Relaxed surfaces of TcNiSc8In22S48 (R3)

Miller indices refer to the conventional cell with roughly a = 13.1 Å, c = 35.2 Å. A slab's termination, or an adsorbate's site, needn't be the most stable one. Unless it was free, the lattice is the bulk crystal's, which may come from another functional.

A (0001) slab (44 In, 2 Ni, 96 S, 16 Sc and 2 Tc atoms), relaxed in r2SCAN with the first 64 atoms held:
160
Lattice="13.0751 0 0 -0.0001 22.647 0 0 0 25.9188" pbc="T T F"
S 5.515 1.679 11.428
S 12.092 1.708 11.447
S 8.864 3.936 11.428
S 5.234 5.708 11.428
S 5.55 9.618 11.447
S 8.509 11.32 11.447
S 5.555 13.032 11.447
S 12.053 13.002 11.428
S 2.326 15.26 11.428
S 11.771 17.031 11.428
S 12.087 20.941 11.447
S 1.971 22.644 11.447
S 2.283 3.967 11.452
S 11.842 5.81 11.456
S 2.122 7.35 11.456
S 8.832 7.363 11.452
S 12.186 9.485 11.456
S 1.96 11.316 11.452
S 8.82 15.291 11.452
S 5.305 17.134 11.456
S 2.295 18.686 11.452
S 8.659 18.674 11.456
S 5.649 20.809 11.456
S 8.498 22.64 11.452
In 3.25 1.9 12.614
In 9.804 1.864 12.614
Ni 0 7.549 12.646
In 6.558 7.558 12.614
In 3.267 13.188 12.614
In 9.788 13.224 12.614
In 0.021 18.882 12.614
Ni 6.537 18.872 12.646
In 0 0 13.35
In 3.234 5.725 13.28
In 9.879 5.659 13.28
In 6.538 11.323 13.35
In 13.037 11.261 13.28
In 3.341 16.983 13.28
In 9.772 17.049 13.28
In 6.499 22.585 13.28
S 0.855 5.893 14.316
S 11.213 7.636 14.317
S 1.006 9.117 14.317
S 7.393 17.216 14.316
S 4.676 18.959 14.317
S 7.544 20.441 14.317
S 4.221 0.127 14.391
S 10.751 0.121 14.408
S 7.79 1.885 14.378
S 1.268 1.952 14.408
S 4.275 3.634 14.378
S 10.855 3.591 14.391
S 7.547 5.803 14.378
S 4.537 7.604 14.391
S 7.594 9.249 14.408
S 4.213 11.445 14.408
S 10.758 11.45 14.391
S 1.252 13.209 14.378
S 7.805 13.275 14.408
S 4.317 14.915 14.391
S 10.813 14.957 14.378
S 1.01 17.127 14.378
S 11.075 18.928 14.391
S 1.056 20.573 14.408
S 0.906 1.984 8.433
S 7.439 1.953 8.431
S 4.511 3.904 8.431
S 11.069 3.901 8.405
S 1.067 5.507 8.447
S 7.665 5.465 8.43
S 4.164 7.634 8.405
S 10.773 7.646 8.447
S 1.236 9.493 8.447
S 7.805 9.548 8.432
S 4.367 11.115 8.432
S 10.921 11.112 8.404
S 0.902 13.277 8.431
S 7.444 13.308 8.433
S 4.531 15.224 8.405
S 11.048 15.228 8.431
S 1.128 16.789 8.43
S 7.605 16.831 8.447
S 4.235 18.969 8.447
S 10.702 18.958 8.405
S 7.773 20.817 8.447
S 1.267 20.871 8.432
S 4.383 22.435 8.404
S 10.905 22.438 8.432
In 3.275 1.879 8.819
In 9.812 1.895 8.817
In 6.53 7.548 8.817
In 3.275 13.219 8.817
In 9.812 13.202 8.819
In 13.067 18.872 8.817
In 0 7.549 9.268
In 6.537 18.872 9.268
Sc 0 0 9.692
Sc 3.225 5.683 9.693
Sc 9.848 5.689 9.693
Sc 0.005 11.274 9.693
Sc 6.538 11.323 9.692
Sc 3.31 17.013 9.693
Sc 9.762 17.007 9.693
Sc 6.542 22.598 9.693
In 6.539 3.774 10.086
In 13.066 3.819 10.105
In 3.236 9.405 10.106
In 9.851 9.422 10.105
In 0.001 15.098 10.086
In 6.529 15.142 10.105
In 3.313 20.746 10.105
In 9.773 20.729 10.106
Sc 0 3.837 15.696
Sc 6.537 3.774 15.67
Sc 3.214 9.404 15.696
Sc 9.861 9.404 15.696
Sc 0 15.098 15.67
Sc 6.538 15.161 15.696
Sc 3.323 20.728 15.696
Sc 9.751 20.728 15.696
Tc 0 7.549 15.855
Tc 6.537 18.872 15.855
In 3.241 1.898 16.216
In 9.811 1.857 16.216
In 6.561 7.567 16.216
In 3.274 13.181 16.216
In 9.778 13.221 16.216
In 0.023 18.891 16.216
In 6.53 0.023 16.965
In 9.791 5.643 16.965
In 3.292 5.656 16.963
In 13.068 11.346 16.965
In 3.253 16.967 16.965
In 9.83 16.98 16.963
In 0 -0.001 17.125
In 6.538 11.323 17.125
S 12.202 5.729 17.241
S 2.012 7.702 17.242
S 11.936 9.215 17.241
S 5.665 17.052 17.241
S 8.55 19.026 17.242
S 5.398 20.538 17.241
S 5.471 2.124 17.431
S 12.026 2.148 17.443
S 1.943 3.721 17.434
S 8.5 3.676 17.431
S 5.641 5.523 17.431
S 8.788 7.779 17.434
S 5.201 9.34 17.443
S 2.344 11.146 17.434
S 8.923 11.157 17.443
S 12.008 13.447 17.431
S 5.489 13.471 17.443
S 1.962 14.999 17.431
S 8.48 15.044 17.434
S 12.179 16.846 17.431
S 2.25 19.103 17.434
S 11.739 20.664 17.443
S 2.385 22.481 17.443
S 8.881 22.469 17.434

A (0001) slab (44 In, 2 Ni, 96 S, 16 Sc and 2 Tc atoms), relaxed in r2SCAN with the first 64 atoms held:
160
Lattice="13.0751 0 0 -0.0001 22.647 0 0 0 26.0062" pbc="T T F"
S 12.155 5.676 11.368
S 2.082 7.688 11.368
S 11.914 9.282 11.368
S 5.617 17 11.368
S 8.619 19.011 11.368
S 5.376 20.606 11.368
S 5.577 2.048 11.463
S 12.116 2.112 11.49
S 1.954 3.795 11.48
S 8.512 3.805 11.463
S 5.523 5.469 11.463
S 8.847 7.733 11.48
S 5.188 9.436 11.49
S 2.274 11.118 11.481
S 8.846 11.098 11.49
S 5.578 13.435 11.49
S 12.115 13.372 11.463
S 1.975 15.129 11.463
S 8.492 15.118 11.48
S 12.061 16.792 11.463
S 2.31 19.057 11.48
S 11.726 20.76 11.49
S 2.309 22.422 11.49
S 8.811 22.441 11.481
In 0 0 12.639
In 3.225 5.7 12.615
In 9.862 5.68 12.615
In 6.538 11.323 12.639
In 13.064 11.266 12.615
In 3.324 17.004 12.615
In 9.762 17.024 12.615
In 6.526 22.589 12.615
In 0.058 3.726 13.408
In 6.538 3.774 13.361
In 9.736 9.409 13.408
In 3.281 9.51 13.408
In 6.596 15.05 13.408
In 0 15.098 13.361
In 3.199 20.733 13.408
In 9.819 20.833 13.408
S 4.55 0.014 14.385
S 11.087 0.108 14.44
S 1.088 1.667 14.44
S 7.567 1.688 14.398
S 4.216 3.926 14.398
S 10.788 3.933 14.384
S 1.27 5.696 14.43
S 7.83 5.708 14.398
S 4.275 7.376 14.385
S 10.836 7.375 14.43
S 7.438 9.547 14.44
S 0.97 9.575 14.43
S 11.087 11.337 14.385
S 4.549 11.431 14.44
S 1.029 13.011 14.398
S 7.625 12.991 14.44
S 10.754 15.25 14.398
S 4.25 15.256 14.384
S 1.292 17.032 14.398
S 7.807 17.019 14.43
S 4.298 18.699 14.43
S 10.812 18.699 14.385
S 0.9 20.87 14.44
S 7.507 20.898 14.43
S 7.793 1.971 8.448
S 4.349 3.588 8.447
S 7.471 5.762 8.448
S 1.256 13.295 8.448
S 10.887 14.912 8.447
S 0.933 17.086 8.448
S 4.16 0.078 8.451
S 10.693 0.058 8.465
S 1.242 2.033 8.465
S 10.927 3.563 8.451
S 0.894 5.87 8.515
S 11.175 7.614 8.515
S 4.526 7.68 8.451
S 1.007 9.162 8.515
S 7.678 9.231 8.465
S 4.155 11.382 8.465
S 10.698 11.402 8.451
S 7.78 13.357 8.465
S 4.39 14.887 8.451
S 7.431 17.193 8.515
S 4.637 18.937 8.515
S 11.063 19.004 8.451
S 7.545 20.486 8.515
S 1.141 20.555 8.465
In 0 0 8.787
In 6.538 11.323 8.787
In 6.509 0.004 8.959
In 9.817 5.634 8.958
In 3.288 5.684 8.959
In 13.046 11.328 8.959
In 3.279 16.957 8.958
In 9.825 17.007 8.959
Sc 6.538 3.774 9.718
Sc 0 15.098 9.718
Sc 13.063 3.832 9.764
Sc 3.225 9.396 9.764
Sc 9.863 9.418 9.764
Sc 6.525 15.155 9.764
Sc 3.325 20.741 9.764
Sc 9.763 20.72 9.764
Tc 0 7.548 10.077
Tc 6.538 18.872 10.077
In 3.265 1.882 10.15
In 9.813 1.886 10.15
In 6.536 7.554 10.15
In 3.275 13.209 10.15
In 9.802 13.205 10.15
In 13.073 18.878 10.15
Sc 3.348 1.914 15.792
Sc 9.743 1.942 15.793
Sc 0 7.548 15.765
Sc 6.521 7.466 15.792
Sc 9.886 13.237 15.792
Sc 3.206 13.266 15.793
Sc 13.059 18.79 15.792
Sc 6.538 18.872 15.765
In 0 -0.001 16.283
In 6.537 0.107 16.277
In 3.362 5.608 16.276
In 9.714 5.608 16.276
In 6.538 11.323 16.283
In -0.001 11.431 16.277
In 3.176 16.931 16.276
In 9.9 16.932 16.276
In 13.068 3.804 17.169
In 3.247 9.414 17.169
In 9.836 9.427 17.169
In 6.531 15.127 17.169
In 3.298 20.75 17.169
In 9.784 20.738 17.169
S 5.302 1.973 17.4
S 8.715 3.605 17.399
S 5.596 5.744 17.399
S 11.839 13.297 17.4
S 2.178 14.928 17.399
S 12.133 17.068 17.399
S 2.24 0.233 17.479
S 8.763 0.232 17.504
S 11.752 1.822 17.479
S 2.358 3.617 17.504
S 11.959 5.912 17.465
S 1.975 7.4 17.465
S 8.491 7.472 17.504
S 5.621 9.266 17.479
S 12.216 9.334 17.465
S 2.226 11.556 17.504
S 8.778 11.556 17.479
S 5.215 13.146 17.479
S 8.896 14.941 17.504
S 5.421 17.235 17.465
S 8.513 18.723 17.465
S 1.953 18.796 17.504
S 12.158 20.589 17.479
S 5.679 20.657 17.465
Ni 6.538 3.774 17.644
Ni 0 15.097 17.644
